Relaxed crystal structures

RhBiSb (P21/c), relaxed in r2SCAN+rVV10:
{"group": "P2_1/c", "cell": {"a": 6.791, "b": 6.708, "c": 6.847, "beta": 116.51}, "sites": [["Rh", "4e", 0.2188, 0.0071, 0.2108], ["Bi", "4e", 0.3496, 0.6386, 0.131], ["Sb", "4e", 0.1532, 0.1402, 0.8305]]}

NiCdBi (F-43m), relaxed in r2SCAN+rVV10:
{"group": "F-43m", "cell": {"a": 6.276}, "sites": [["Ni", "4a", 0, 0, 0], ["Cd", "4c", 0.25, 0.25, 0.25], ["Bi", "4d", 0.75, 0.75, 0.75]]}

KPbBi (Imm2), relaxed in r2SCAN+rVV10:
{"group": "Imm2", "cell": {"a": 6.622, "b": 6.728, "c": 9.6}, "sites": [["K", "2a", 0, 0, 0], ["K", "2b", 0, 0.5, 0.2482], ["Pb", "4c", 0.2437, 0, 0.3823], ["Bi", "4d", 0, 0.2412, 0.6143]]}

KNa2 (Fd-3m), relaxed in r2SCAN+rVV10:
{"group": "Fd-3m", "origin": 2, "cell": {"a": 10.516}, "sites": [["K", "8a", 0.125, 0.125, 0.125], ["Na", "16d", 0.5, 0.5, 0.5]]}

KZnBi (P-6m2), relaxed in r2SCAN+rVV10:
{"group": "P-6m2", "cell": {"a": 4.629, "c": 5.344}, "sites": [["K", "1a", 0, 0, 0], ["Zn", "1d", "1/3", "2/3", 0.5], ["Bi", "1f", "2/3", "1/3", 0.5]]}

CsHgBi (P63/mmc), relaxed in r2SCAN+rVV10:
{"group": "P6_3/mmc", "cell": {"a": 5.013, "c": 11.559}, "sites": [["Cs", "2a", 0, 0, 0], ["Hg", "2c", "1/3", "2/3", 0.25], ["Bi", "2d", "1/3", "2/3", 0.75]]}

CsZnBi (P-6m2), relaxed in r2SCAN+rVV10:
{"group": "P-6m2", "cell": {"a": 4.683, "c": 6.022}, "sites": [["Cs", "1a", 0, 0, 0], ["Zn", "1d", "1/3", "2/3", 0.5], ["Bi", "1f", "2/3", "1/3", 0.5]]}

CsK2 (Fd-3m), relaxed in r2SCAN+rVV10:
{"group": "Fd-3m", "origin": 2, "cell": {"a": 12.909}, "sites": [["Cs", "8a", 0.125, 0.125, 0.125], ["K", "16d", 0.5, 0.5, 0.5]]}
